Relaxed surfaces of Ba4P2S (I-42d)

Miller indices refer to the conventional cell with roughly a = 9.7 Å, c = 9.7 Å. A slab's termination, or an adsorbate's site, needn't be the most stable one. Unless it was free, the lattice is the bulk crystal's, which may come from another functional.

A (100) slab (16 Ba, 8 P and 4 S atoms), relaxed in RPBE with the first 12 atoms held:
28
Lattice="9.9219 0 0 0 9.9703 0 0 0 25.7219" pbc="T T F"
Ba 5.587 8.167 10.974
Ba 9.295 9.281 10.974
P 2.48 8.724 11.587
Ba 3.074 1.803 12.234
Ba 1.887 5.674 12.234
S 0 2.493 12.861
S 4.961 4.985 12.861
Ba 6.848 1.803 13.487
Ba 8.035 5.674 13.487
P 7.441 8.724 14.135
Ba 4.334 8.167 14.748
Ba 0.627 9.281 14.748
S 4.453 7.372 8.24
Ba 1.689 6.319 8.442
Ba 3.872 0.529 8.607
P 2.463 3.431 9.377
Ba 5.441 4.468 9.676
Ba 9.283 3.192 9.922
P 6.414 1.324 10.282
P 8.793 6.22 10.365
P 3.832 1.258 15.357
P 1.454 6.153 15.44
Ba 4.322 4.285 15.8
Ba 0.48 3.009 16.045
P 7.424 4.047 16.345
Ba 8.833 6.949 17.115
Ba 6.65 1.159 17.279
S 9.414 0.106 17.482

A (100) slab with H added as an adsorbate (16 Ba, 1 H, 8 P and 4 S atoms, net moment 0.9 μB), relaxed in RPBE with the first 18 atoms held:
29
Lattice="9.9219 0 0 0 9.9703 0 0 0 25.7219" pbc="T T F"
S 4.453 7.372 6.99
Ba 1.689 6.319 7.192
Ba 3.872 0.529 7.357
P 2.463 3.431 8.127
Ba 5.441 4.468 8.426
Ba 9.283 3.192 8.672
P 6.414 1.324 9.032
P 8.793 6.22 9.115
Ba 5.587 8.167 9.724
Ba 9.295 9.281 9.724
P 2.48 8.724 10.337
Ba 3.074 1.803 10.984
Ba 1.887 5.674 10.984
S 0 2.493 11.611
S 4.961 4.985 11.611
Ba 6.848 1.803 12.237
Ba 8.035 5.674 12.237
P 7.441 8.724 12.885
Ba 0.769 9.337 13.544
Ba 4.49 8.265 13.834
P 3.796 1.343 14.093
P 1.331 6.159 14.169
Ba 4.264 4.375 14.544
Ba 0.372 3.07 14.842
P 7.32 4.063 15.031
Ba 8.349 7.242 15.839
H 5.918 8.339 16.132
S 9.412 0.269 16.167
Ba 6.534 1.032 16.152

A (100) slab with H added as an adsorbate (16 Ba, 1 H, 8 P and 4 S atoms, net moment 0.9 μB), relaxed in RPBE with the first 18 atoms held:
29
Lattice="9.9219 0 0 0 9.9703 0 0 0 25.7219" pbc="T T F"
S 4.453 7.372 6.99
Ba 1.689 6.319 7.192
Ba 3.872 0.529 7.357
P 2.463 3.431 8.127
Ba 5.441 4.468 8.426
Ba 9.283 3.192 8.672
P 6.414 1.324 9.032
P 8.793 6.22 9.115
Ba 5.587 8.167 9.724
Ba 9.295 9.281 9.724
P 2.48 8.724 10.337
Ba 3.074 1.803 10.984
Ba 1.887 5.674 10.984
S 0 2.493 11.611
S 4.961 4.985 11.611
Ba 6.848 1.803 12.237
Ba 8.035 5.674 12.237
P 7.441 8.724 12.885
Ba 4.354 8.198 13.486
Ba 0.642 9.265 13.483
P 3.685 1.357 14.107
P 1.392 6.152 14.141
Ba 4.406 4.505 14.685
Ba 0.478 3.056 14.773
P 7.423 3.874 15
H 3.633 0.742 15.418
Ba 8.673 6.95 15.89
Ba 6.822 0.96 16.045
S 9.582 0.074 16.231

A (100) slab with H added as an adsorbate (16 Ba, 1 H, 8 P and 4 S atoms, net moment 0.9 μB), relaxed in RPBE with the first 18 atoms held:
29
Lattice="9.9219 0 0 0 9.9703 0 0 0 25.7219" pbc="T T F"
S 4.453 7.372 6.99
Ba 1.689 6.319 7.192
Ba 3.872 0.529 7.357
P 2.463 3.431 8.127
Ba 5.441 4.468 8.426
Ba 9.283 3.192 8.672
P 6.414 1.324 9.032
P 8.793 6.22 9.115
Ba 5.587 8.167 9.724
Ba 9.295 9.281 9.724
P 2.48 8.724 10.337
Ba 3.074 1.803 10.984
Ba 1.887 5.674 10.984
S 0 2.493 11.611
S 4.961 4.985 11.611
Ba 6.848 1.803 12.237
Ba 8.035 5.674 12.237
P 7.441 8.724 12.885
Ba 4.362 8.282 13.61
Ba 0.648 9.27 13.66
P 1.254 6.117 14.131
P 3.773 1.397 14.155
Ba 4.385 4.55 14.641
Ba 0.507 3.015 14.773
P 7.426 3.853 14.968
H 5.527 7.099 15.668
Ba 8.222 7.031 15.833
Ba 6.578 1.068 16.082
S 9.314 0.019 16.317

A (100) slab with H added as an adsorbate (16 Ba, 1 H, 8 P and 4 S atoms, net moment 0.8 μB), relaxed in RPBE with the first 18 atoms held:
29
Lattice="9.9219 0 0 0 9.9703 0 0 0 25.7219" pbc="T T F"
S 4.453 7.372 6.99
Ba 1.689 6.319 7.192
Ba 3.872 0.529 7.357
P 2.463 3.431 8.127
Ba 5.441 4.468 8.426
Ba 9.283 3.192 8.672
P 6.414 1.324 9.032
P 8.793 6.22 9.115
Ba 5.587 8.167 9.724
Ba 9.295 9.281 9.724
P 2.48 8.724 10.337
Ba 3.074 1.803 10.984
Ba 1.887 5.674 10.984
S 0 2.493 11.611
S 4.961 4.985 11.611
Ba 6.848 1.803 12.237
Ba 8.035 5.674 12.237
P 7.441 8.724 12.885
Ba 0.828 9.442 13.562
Ba 4.33 8.235 13.695
P 3.874 1.314 14.117
H 6.973 9.452 14.055
P 1.34 6.286 14.156
Ba 4.264 4.39 14.548
Ba 0.365 3.165 14.825
P 7.35 4.16 15.06
Ba 8.592 7.131 15.885
S 9.236 0.324 16.069
Ba 6.489 1.426 16.369

A (100) slab (16 Ba, 8 P and 4 S atoms), relaxed in RPBE with the first 18 atoms held:
28
Lattice="9.9219 0 0 0 9.9703 0 0 0 25.7219" pbc="T T F"
S 4.453 7.372 6.99
Ba 1.689 6.319 7.192
Ba 3.872 0.529 7.357
P 2.463 3.431 8.127
Ba 5.441 4.468 8.426
Ba 9.283 3.192 8.672
P 6.414 1.324 9.032
P 8.793 6.22 9.115
Ba 5.587 8.167 9.724
Ba 9.295 9.281 9.724
P 2.48 8.724 10.337
Ba 3.074 1.803 10.984
Ba 1.887 5.674 10.984
S 0 2.493 11.611
S 4.961 4.985 11.611
Ba 6.848 1.803 12.237
Ba 8.035 5.674 12.237
P 7.441 8.724 12.885
Ba 4.29 8.277 13.401
Ba 0.688 9.406 13.521
P 3.807 1.326 14.115
P 1.447 6.225 14.182
Ba 4.311 4.368 14.546
Ba 0.464 3.089 14.829
P 7.41 4.089 15.095
Ba 8.78 7.056 15.794
Ba 6.624 1.227 16.042
S 9.4 0.195 16.222
